Relaxed point defects in NiSi64 (R-3m)

Each is one defect in a periodic cell, named by the atoms that it adds and removes. Nearby atoms may have rearranged, and its site needn't be the most stable one. Unless it was free, the lattice is the bulk crystal's, which may come from another functional.

Fe in place of one Si atom (FeNiSi63, charge -3, atomic moments summing to 2.5 μB), loosely relaxed in r2SCAN:
65
Lattice="-7.7048 4.4484 6.3027 -7.7048 -4.4484 -6.3027 0 -8.8968 6.3027" pbc="T T T"
Si -7.722 -6.698 -3.563
Si -5.778 -3.333 -3.586
Si -9.64 -3.34 -3.543
Si -7.699 -4.458 -2.779
Si -7.665 -11.067 -0.416
Si -9.634 -7.804 -0.369
Si -5.771 -7.8 -0.403
Si -11.521 -4.433 -0.377
Si -7.699 -4.443 -0.411
Si -3.853 -4.446 -0.4
Si -1.974 -1.207 -0.396
Si -9.631 -1.142 -0.376
Si -5.783 -1.095 -0.392
Fe -13.424 -1.158 -0.33
Si -7.703 -8.891 0.414
Si -9.615 -5.578 0.388
Si -5.778 -5.568 0.383
Si -11.568 -2.218 0.383
Si -7.692 -2.21 0.399
Si -3.89 -2.225 0.424
Si -3.85 -8.921 2.744
Si -13.476 -5.556 2.721
Si -1.922 -5.547 2.74
Si -11.539 -2.234 2.733
Si -9.637 1.106 2.738
Si -11.598 -8.935 2.77
Si -7.707 -8.913 2.778
Si -9.63 -5.554 2.757
Si -5.775 -5.559 2.753
Si -7.711 -2.209 2.77
Si -3.854 -2.214 2.789
Si -5.775 1.18 2.764
Si -11.558 -6.684 3.528
Si -3.84 -6.684 3.529
Si -13.477 -3.33 3.535
Si -11.566 -0.002 3.537
Si -7.691 0.031 3.545
Si -9.645 -10.012 3.564
Si -5.774 -10.031 3.556
Si -7.705 -6.674 3.552
Si -9.635 -3.326 3.579
Si -5.783 -3.328 3.561
Si -1.924 -3.33 3.581
Si -3.867 0.024 3.565
Si -11.586 -6.699 5.894
Si -7.699 -6.664 5.917
Si -3.831 -6.687 5.894
Si -9.638 -3.336 5.933
Si -5.775 -3.329 5.923
Si -7.713 0.052 5.91
Si -13.474 -7.86 6.675
Si -9.631 -7.792 6.678
Si -5.766 -7.776 6.708
Si -1.918 -7.792 6.713
Si -11.553 -4.48 6.682
Si -3.851 -4.461 6.718
Si -7.706 -4.429 6.719
Si -9.618 -1.1 6.681
Si -5.769 -1.081 6.668
Si -7.634 2.258 6.7
Si -7.671 -4.462 9.094
Si -7.698 -2.202 9.831
Si -9.63 -5.57 9.855
Si -5.785 -5.552 10.007
Ni -7.804 -4.421 12.124

Fe in place of one Si atom (FeNiSi63, charge -1, atomic moments summing to 1 μB), loosely relaxed in r2SCAN:
65
Lattice="-7.7048 4.4484 6.3027 -7.7048 -4.4484 -6.3027 0 -8.8968 6.3027" pbc="T T T"
Si -7.686 -6.657 -3.584
Si -5.796 -3.316 -3.563
Si -9.636 -3.347 -3.543
Si -7.7 -4.444 -2.757
Si -7.696 -11.026 -0.41
Si -9.627 -7.789 -0.377
Si -5.776 -7.782 -0.407
Si -11.529 -4.496 -0.398
Si -7.699 -4.455 -0.396
Si -3.845 -4.459 -0.42
Si -9.63 -1.134 -0.397
Si -5.756 -1.095 -0.378
Si -1.97 -1.136 -0.447
Fe -13.339 -1.107 -0.303
Si -11.568 -2.287 0.343
Si -7.702 -8.855 0.427
Si -9.616 -5.579 0.406
Si -5.768 -5.561 0.39
Si -3.847 -2.254 0.422
Si -7.683 -2.229 0.404
Si -3.882 -8.896 2.73
Si -13.479 -5.564 2.736
Si -1.928 -5.549 2.74
Si -11.567 -2.234 2.733
Si -9.642 1.092 2.731
Si -11.594 -8.933 2.809
Si -7.711 -8.899 2.784
Si -9.634 -5.571 2.769
Si -5.779 -5.565 2.755
Si -7.701 -2.229 2.766
Si -3.851 -2.232 2.779
Si -5.781 1.141 2.784
Si -11.566 -6.687 3.544
Si -3.848 -6.674 3.534
Si -13.488 -3.337 3.535
Si -1.911 -3.33 3.55
Si -11.579 -0.001 3.518
Si -7.705 0.004 3.536
Si -9.637 -10.019 3.554
Si -5.783 -10.007 3.567
Si -7.703 -6.671 3.569
Si -9.628 -3.34 3.557
Si -5.78 -3.346 3.566
Si -3.858 -0.001 3.55
Si -11.601 -6.688 5.9
Si -7.713 -6.681 5.933
Si -3.847 -6.675 5.897
Si -9.625 -3.33 5.928
Si -5.785 -3.349 5.93
Si -7.693 0.049 5.895
Si -7.515 2.31 6.632
Si -13.513 -7.842 6.689
Si -9.659 -7.8 6.678
Si -5.772 -7.771 6.724
Si -1.928 -7.774 6.709
Si -11.562 -4.453 6.678
Si -7.704 -4.457 6.741
Si -3.859 -4.459 6.725
Si -9.612 -1.087 6.684
Si -5.778 -1.108 6.681
Si -7.703 -4.468 9.141
Si -9.679 -5.576 9.816
Si -7.707 -2.199 9.842
Si -5.798 -5.595 10.076
Ni -7.773 -4.386 12.058

Fe in place of one Si atom (FeNiSi63, charge -4), loosely relaxed in r2SCAN:
65
Lattice="-7.7048 4.4484 6.3027 -7.7048 -4.4484 -6.3027 0 -8.8968 6.3027" pbc="T T T"
Si -7.652 -6.684 -3.636
Si -5.764 -3.323 -3.567
Si -9.641 -3.354 -3.533
Si -7.681 -4.464 -2.782
Si -7.691 -11.011 -0.415
Si -9.637 -7.782 -0.367
Si -5.769 -7.797 -0.405
Si -11.525 -4.474 -0.386
Si -7.689 -4.466 -0.413
Si -3.822 -4.455 -0.413
Si -9.677 -1.17 -0.37
Si -1.922 -1.215 -0.446
Si -5.774 -1.1 -0.369
Fe -13.342 -0.977 -0.264
Si -11.683 -2.262 0.342
Si -7.716 -8.847 0.427
Si -9.608 -5.569 0.399
Si -5.754 -5.56 0.39
Si -7.704 -2.233 0.39
Si -3.846 -2.234 0.429
Si -3.861 -8.915 2.734
Si -13.473 -5.563 2.73
Si -1.91 -5.566 2.736
Si -11.52 -2.242 2.714
Si -9.625 1.093 2.739
Si -11.623 -8.967 2.817
Si -7.704 -8.915 2.79
Si -9.627 -5.58 2.769
Si -5.78 -5.581 2.759
Si -7.682 -2.251 2.756
Si -3.835 -2.233 2.777
Si -5.771 1.154 2.793
Si -11.565 -6.704 3.541
Si -3.838 -6.682 3.539
Si -13.452 -3.329 3.534
Si -1.886 -3.329 3.55
Si -11.55 -0.012 3.53
Si -7.686 -0.009 3.536
Si -9.64 -10.021 3.571
Si -5.769 -10.013 3.585
Si -7.697 -6.685 3.576
Si -9.613 -3.339 3.584
Si -5.745 -3.349 3.551
Si -3.86 -0.006 3.567
Si -11.59 -6.711 5.901
Si -7.701 -6.692 5.936
Si -3.843 -6.7 5.897
Si -5.773 -3.369 5.913
Si -7.69 0.038 5.892
Si -9.634 -3.347 5.958
Si -7.41 2.289 6.57
Si -13.531 -7.756 6.708
Si -9.643 -7.813 6.681
Si -5.758 -7.779 6.729
Si -1.926 -7.785 6.718
Si -11.557 -4.474 6.684
Si -7.694 -4.451 6.748
Si -3.854 -4.478 6.73
Si -9.591 -1.092 6.684
Si -5.761 -1.12 6.669
Si -7.651 -4.481 9.132
Si -9.638 -5.569 9.818
Si -7.687 -2.208 9.837
Si -5.816 -5.618 10.161
Ni -7.805 -4.383 12.162

Co in place of one Si atom (CoNiSi63, charge -1), relaxed in r2SCAN:
65
Lattice="-7.7048 4.4484 6.3027 -7.7048 -4.4484 -6.3027 0 -8.8968 6.3027" pbc="T T T"
Si -7.664 -6.655 -3.611
Si -5.794 -3.312 -3.553
Si -9.637 -3.353 -3.544
Si -7.698 -4.45 -2.765
Si -1.947 -1.141 -0.452
Si -7.698 -10.994 -0.397
Si -9.64 -7.773 -0.382
Si -5.782 -7.781 -0.407
Si -11.533 -4.501 -0.4
Si -7.696 -4.458 -0.401
Si -3.837 -4.46 -0.424
Si -9.668 -1.149 -0.395
Si -5.763 -1.091 -0.376
Co -13.322 -0.992 -0.278
Si -11.666 -2.287 0.286
Si -7.72 -8.83 0.429
Si -9.616 -5.57 0.406
Si -5.763 -5.56 0.386
Si -3.838 -2.25 0.415
Si -7.7 -2.232 0.4
Si -3.883 -8.897 2.728
Si -13.479 -5.569 2.736
Si -1.92 -5.555 2.741
Si -11.581 -2.235 2.701
Si -9.638 1.083 2.732
Si -11.603 -8.944 2.828
Si -7.716 -8.896 2.786
Si -9.637 -5.576 2.769
Si -5.779 -5.571 2.752
Si -7.705 -2.239 2.762
Si -3.849 -2.243 2.77
Si -5.775 1.135 2.796
Si -11.568 -6.694 3.548
Si -3.845 -6.676 3.532
Si -13.485 -3.342 3.534
Si -9.639 -3.341 3.546
Si -1.901 -3.329 3.534
Si -11.578 -0.009 3.513
Si -7.701 -0.01 3.539
Si -3.856 -0.018 3.548
Si -9.638 -10.025 3.556
Si -5.786 -10.002 3.569
Si -7.704 -6.672 3.572
Si -5.782 -3.354 3.563
Si -11.592 -6.694 5.903
Si -7.711 -6.692 5.937
Si -3.843 -6.682 5.896
Si -5.791 -3.363 5.93
Si -9.628 -3.328 5.929
Si -7.677 0.054 5.899
Si -7.428 2.323 6.59
Si -13.539 -7.759 6.706
Si -9.657 -7.813 6.678
Si -5.767 -7.772 6.734
Si -1.922 -7.774 6.708
Si -11.567 -4.454 6.676
Si -3.866 -4.468 6.73
Si -9.602 -1.083 6.685
Si -5.775 -1.125 6.679
Si -7.705 -4.469 6.751
Si -7.689 -4.484 9.166
Si -9.682 -5.582 9.812
Si -7.701 -2.207 9.852
Si -5.791 -5.629 10.138
Ni -7.762 -4.382 12.07

Co in place of one Si atom (CoNiSi63, charge +1), loosely relaxed in r2SCAN:
65
Lattice="-7.7048 4.4484 6.3027 -7.7048 -4.4484 -6.3027 0 -8.8968 6.3027" pbc="T T T"
Si -7.675 -6.634 -3.555
Si -5.788 -3.379 -3.583
Si -9.631 -3.337 -3.518
Si -7.701 -4.436 -2.731
Si -7.715 -11.136 -0.382
Si -9.62 -7.783 -0.378
Si -5.78 -7.793 -0.386
Si -11.554 -4.453 -0.375
Si -7.699 -4.455 -0.373
Si -3.856 -4.459 -0.392
Si -9.619 -1.104 -0.382
Si -5.774 -1.102 -0.4
Si -1.958 -1.086 -0.373
Co -13.367 -1.185 -0.341
Si -7.7 -8.896 0.412
Si -9.626 -5.561 0.417
Si -5.777 -5.571 0.416
Si -3.868 -2.25 0.423
Si -11.543 -2.231 0.422
Si -7.687 -2.236 0.418
Si -11.573 -8.887 2.82
Si -7.707 -8.909 2.768
Si -3.866 -8.887 2.766
Si -13.479 -5.562 2.779
Si -9.621 -5.565 2.776
Si -5.78 -5.557 2.775
Si -1.941 -5.542 2.769
Si -11.556 -2.222 2.791
Si -7.693 -2.224 2.776
Si -3.854 -2.206 2.779
Si -9.624 1.109 2.775
Si -5.796 1.142 2.806
Si -5.779 -10.034 3.533
Si -1.92 -3.314 3.54
Si -9.634 -10.009 3.566
Si -11.551 -6.661 3.566
Si -7.697 -6.684 3.557
Si -3.858 -6.665 3.563
Si -13.482 -3.335 3.557
Si -9.61 -3.345 3.564
Si -5.769 -3.334 3.561
Si -11.559 0.005 3.55
Si -7.703 -0.001 3.562
Si -3.86 0.021 3.57
Si -11.592 -6.727 5.913
Si -7.718 -6.687 5.92
Si -3.874 -6.652 5.924
Si -9.648 -3.334 5.935
Si -5.771 -3.314 5.92
Si -7.689 0.045 5.913
Si -13.526 -7.957 6.624
Si -7.58 2.327 6.648
Si -9.646 -7.787 6.717
Si -5.786 -7.771 6.73
Si -1.951 -7.761 6.726
Si -11.573 -4.478 6.709
Si -7.69 -4.456 6.665
Si -3.865 -4.438 6.73
Si -9.62 -1.087 6.711
Si -5.782 -1.091 6.724
Si -7.729 -4.419 9.033
Si -9.64 -5.559 9.856
Si -7.717 -2.205 9.857
Si -5.802 -5.538 10.026
Ni -7.677 -4.556 11.377

Co in place of one Si atom (CoNiSi63, charge -3), relaxed in r2SCAN:
65
Lattice="-7.7048 4.4484 6.3027 -7.7048 -4.4484 -6.3027 0 -8.8968 6.3027" pbc="T T T"
Si -7.645 -6.665 -3.634
Si -9.616 -3.353 -3.53
Si -5.749 -3.309 -3.532
Si -7.669 -4.456 -2.754
Si -9.666 -7.751 -0.383
Si -5.795 -7.793 -0.381
Si -7.707 -4.459 -0.385
Si -3.845 -4.449 -0.368
Si -5.838 -1.083 -0.391
Co -13.553 -0.972 -0.388
Si -7.631 -11.109 -0.32
Si -11.568 -4.368 -0.349
Si -1.934 -1.19 -0.322
Si -9.709 -1.139 -0.337
Si -11.801 -2.1 0.315
Si -7.755 -8.867 0.397
Si -5.777 -5.565 0.411
Si -9.655 -5.539 0.413
Si -7.749 -2.223 0.41
Si -3.924 -2.21 0.413
Si -11.556 -2.206 2.689
Si -7.72 -8.901 2.764
Si -3.838 -8.906 2.785
Si -13.482 -5.58 2.79
Si -9.643 -5.577 2.78
Si -5.774 -5.572 2.778
Si -1.892 -5.579 2.787
Si -7.699 -2.248 2.773
Si -3.847 -2.215 2.772
Si -9.615 1.126 2.798
Si -5.779 1.124 2.792
Si -11.624 -8.963 2.867
Si -9.659 -3.325 3.531
Si -1.897 -3.32 3.525
Si -9.636 -10.02 3.593
Si -5.788 -9.997 3.566
Si -11.561 -6.701 3.599
Si -7.709 -6.68 3.57
Si -3.837 -6.674 3.573
Si -13.459 -3.328 3.551
Si -5.754 -3.341 3.573
Si -11.551 0.001 3.57
Si -7.691 -0.018 3.566
Si -3.853 0.008 3.588
Si -7.703 -6.675 5.932
Si -3.827 -6.692 5.942
Si -9.688 -3.301 5.895
Si -5.778 -3.329 5.928
Si -7.693 0.024 5.927
Si -11.563 -6.671 5.969
Si -7.561 2.293 6.533
Si -7.746 -4.413 6.642
Si -13.455 -7.829 6.732
Si -9.63 -7.788 6.731
Si -5.77 -7.774 6.735
Si -1.883 -7.807 6.706
Si -11.568 -4.441 6.72
Si -9.611 -1.095 6.727
Si -5.768 -1.096 6.719
Si -3.876 -4.464 6.763
Si -7.647 -4.491 8.983
Si -9.601 -5.532 9.89
Si -7.688 -2.274 9.898
Si -5.893 -5.637 10.055
Ni -7.921 -4.366 11.299

Co in place of one Si atom (CoNiSi63, charge -2, atomic moments summing to 0.6 μB), loosely relaxed in r2SCAN:
65
Lattice="-7.7048 4.4484 6.3027 -7.7048 -4.4484 -6.3027 0 -8.8968 6.3027" pbc="T T T"
Si -7.651 -6.654 -3.625
Si -9.622 -3.353 -3.532
Si -5.766 -3.306 -3.527
Si -7.681 -4.451 -2.751
Si -9.655 -7.756 -0.383
Si -5.792 -7.786 -0.384
Si -7.708 -4.457 -0.385
Si -3.849 -4.455 -0.381
Si -11.563 -4.405 -0.361
Si -9.707 -1.138 -0.357
Si -5.815 -1.084 -0.379
Si -7.666 -11.086 -0.335
Si -1.92 -1.181 -0.341
Co -13.506 -0.953 -0.345
Si -11.778 -2.154 0.311
Si -7.743 -8.858 0.407
Si -5.779 -5.563 0.415
Si -9.649 -5.544 0.412
Si -7.741 -2.223 0.406
Si -3.898 -2.226 0.409
Si -11.572 -2.215 2.7
Si -7.721 -8.9 2.77
Si -3.844 -8.897 2.784
Si -13.483 -5.582 2.785
Si -9.643 -5.573 2.778
Si -5.777 -5.569 2.781
Si -1.902 -5.575 2.782
Si -7.709 -2.243 2.768
Si -3.849 -2.224 2.768
Si -9.62 1.116 2.787
Si -5.784 1.126 2.797
Si -11.622 -8.947 2.86
Si -13.472 -3.335 3.55
Si -9.657 -3.329 3.54
Si -1.899 -3.322 3.525
Si -9.643 -10.019 3.581
Si -5.786 -9.993 3.572
Si -11.561 -6.693 3.591
Si -7.711 -6.679 3.569
Si -3.842 -6.671 3.572
Si -5.769 -3.34 3.568
Si -11.56 -0.002 3.556
Si -7.698 -0.02 3.563
Si -3.856 -0.001 3.576
Si -7.712 -6.683 5.932
Si -3.836 -6.689 5.938
Si -9.667 -3.301 5.91
Si -5.78 -3.34 5.93
Si -7.69 0.026 5.923
Si -11.569 -6.657 5.955
Si -7.525 2.292 6.547
Si -13.476 -7.773 6.736
Si -9.645 -7.792 6.72
Si -5.776 -7.771 6.739
Si -1.895 -7.804 6.705
Si -11.562 -4.433 6.72
Si -7.734 -4.434 6.663
Si -9.612 -1.088 6.721
Si -5.772 -1.109 6.716
Si -3.871 -4.463 6.757
Si -7.656 -4.495 9.012
Si -9.615 -5.543 9.877
Si -7.695 -2.264 9.89
Si -5.86 -5.638 10.088
Ni -7.905 -4.373 11.315

Co in place of one Si atom (CoNiSi63, atomic moments summing to 0.7 μB), loosely relaxed in r2SCAN:
65
Lattice="-7.7048 4.4484 6.3027 -7.7048 -4.4484 -6.3027 0 -8.8968 6.3027" pbc="T T T"
Si -7.668 -6.637 -3.584
Si -5.793 -3.341 -3.577
Si -9.631 -3.341 -3.525
Si -7.697 -4.437 -2.739
Si -7.72 -11.098 -0.372
Si -9.625 -7.782 -0.379
Si -5.778 -7.787 -0.386
Si -11.545 -4.488 -0.382
Si -7.7 -4.453 -0.378
Si -3.849 -4.461 -0.406
Si -9.651 -1.121 -0.383
Si -5.77 -1.093 -0.387
Si -1.929 -1.099 -0.378
Co -13.349 -1.096 -0.3
Si -7.709 -8.876 0.413
Si -9.621 -5.572 0.413
Si -5.773 -5.564 0.41
Si -11.599 -2.277 0.367
Si -7.696 -2.228 0.413
Si -3.854 -2.249 0.411
Si -11.59 -8.907 2.831
Si -7.709 -8.904 2.771
Si -3.867 -8.885 2.77
Si -13.482 -5.567 2.777
Si -9.631 -5.568 2.774
Si -5.782 -5.563 2.773
Si -1.932 -5.55 2.765
Si -11.567 -2.23 2.753
Si -7.698 -2.228 2.773
Si -3.847 -2.223 2.767
Si -9.632 1.106 2.772
Si -5.788 1.138 2.807
Si -1.908 -3.319 3.537
Si -11.574 0.001 3.533
Si -9.636 -10.01 3.565
Si -5.781 -10.018 3.554
Si -11.557 -6.671 3.573
Si -7.706 -6.68 3.564
Si -3.854 -6.664 3.563
Si -13.485 -3.334 3.554
Si -9.622 -3.342 3.561
Si -5.77 -3.339 3.56
Si -7.704 -0.004 3.56
Si -3.856 0 3.562
Si -11.599 -6.692 5.926
Si -7.722 -6.696 5.927
Si -3.872 -6.663 5.926
Si -9.64 -3.325 5.937
Si -5.775 -3.334 5.922
Si -7.686 0.045 5.915
Si -7.519 2.321 6.609
Si -13.536 -7.868 6.65
Si -9.661 -7.792 6.712
Si -5.787 -7.771 6.74
Si -1.942 -7.765 6.718
Si -11.562 -4.456 6.712
Si -7.694 -4.464 6.684
Si -3.864 -4.447 6.737
Si -9.614 -1.084 6.706
Si -5.783 -1.11 6.717
Si -7.711 -4.444 9.056
Si -9.642 -5.555 9.855
Si -7.714 -2.216 9.867
Si -5.796 -5.585 10.081
Ni -7.67 -4.535 11.393
